Relaxed crystal structures

La2O2S (P-3m1), relaxed in PBE:
{"group": "P-3m1", "cell": {"a": 4.066, "c": 6.968}, "sites": [["La", "2d", "1/3", "2/3", 0.2803], ["O", "2d", "1/3", "2/3", 0.6282], ["S", "1a", 0, 0, 0]]}

Nd2O2S (P-3m1), relaxed in PBE:
{"group": "P-3m1", "cell": {"a": 3.986, "c": 6.853}, "sites": [["Nd", "2d", "1/3", "2/3", 0.2805], ["O", "2d", "1/3", "2/3", 0.6295], ["S", "1a", 0, 0, 0]]}

Nd2SiO4S (P2/c), relaxed in PBE:
{"group": "P2/c", "cell": {"a": 6.957, "b": 6.338, "c": 7.221, "beta": 126.96}, "sites": [["Nd", "2e", 0, 0.621, 0.25], ["Nd", "2f", 0.5, 0.8473, 0.25], ["Si", "2e", 0, 0.1261, 0.25], ["S", "2b", 0.5, 0.5, 0], ["O", "4g", 0.237, 0.9714, 0.3673], ["O", "4g", 0.0566, 0.282, 0.4602]]}

LiNdOS (P4/nmm), relaxed in PBE:
{"group": "P4/nmm", "origin": 2, "cell": {"a": 3.968, "c": 8.735}, "sites": [["Nd", "2c", 0.25, 0.25, 0.1398], ["S", "2c", 0.25, 0.25, 0.6643], ["O", "2a", 0.75, 0.25, 0], ["Li", "2b", 0.75, 0.25, 0.5]]}

Lu2SiO4S (P4/nmm), relaxed in PBE:
{"group": "P4/nmm", "origin": 2, "cell": {"a": 7.162, "c": 4.644}, "sites": [["Lu", "4e", 0, 0, 0.5], ["Si", "2a", 0.75, 0.25, 0], ["S", "2c", 0.25, 0.25, 0.7192], ["O", "8i", 0.25, 0.5709, 0.2237]]}

Ba2SiO3S (Cmc21), relaxed in PBE:
{"group": "Cmc2_1", "cell": {"a": 5.652, "b": 12.121, "c": 8.778}, "sites": [["Ba", "4a", 0, 0.982, 0.175], ["Ba", "4a", 0, 0.3071, 0.3892], ["Si", "4a", 0, 0.4235, -0.0531], ["S", "4a", 0, 0.2972, 0.7664], ["O", "4a", 0, 0.3646, 0.1132], ["O", "8b", 0.2348, 0.5018, 0.9235]]}

Ba2SiO3S (R-3m), relaxed in PBE:
{"group": "R-3m", "cell": {"a": 5.723, "c": 33.657}, "sites": [["Ba", "6c", 0, 0, 0.3623], ["Ba", "6c", 0, 0, 0.1059], ["Si", "6c", 0, 0, 0.2673], ["S", "6c", 0, 0, 0.2037], ["O", "18h", 0.8206, 0.1794, 0.0484]]}

NdAlO2S (Pmmn), relaxed in PBE:
{"group": "Pmmn", "origin": 2, "cell": {"a": 3.823, "b": 5.709, "c": 7.666}, "sites": [["Nd", "2a", 0.25, 0.25, 0.8698], ["Al", "2a", 0.25, 0.25, 0.2887], ["S", "2b", 0.25, 0.75, 0.5541], ["O", "4e", 0.25, 0.4866, 0.1369]]}

Y2O2S (P-3m1), relaxed in PBE:
{"group": "P-3m1", "cell": {"a": 3.805, "c": 6.62}, "sites": [["Y", "2d", "1/3", "2/3", 0.2827], ["O", "2d", "1/3", "2/3", 0.6297], ["S", "1a", 0, 0, 0]]}
